Relaxed crystal structures

VSi2O6 (C2/c), relaxed in r2SCAN+U:
{"group": "C2/c", "cell": {"a": 9.466, "b": 8.678, "c": 5.3, "beta": 110}, "sites": [["V", "4e", 0, 0.1018, 0.25], ["Si", "8f", 0.1999, 0.415, 0.2479], ["O", "8f", 0.1149, 0.0703, 0.6359], ["O", "8f", 0.1366, 0.2407, 0.2214], ["O", "8f", 0.1406, 0.4929, 0.9556]]}
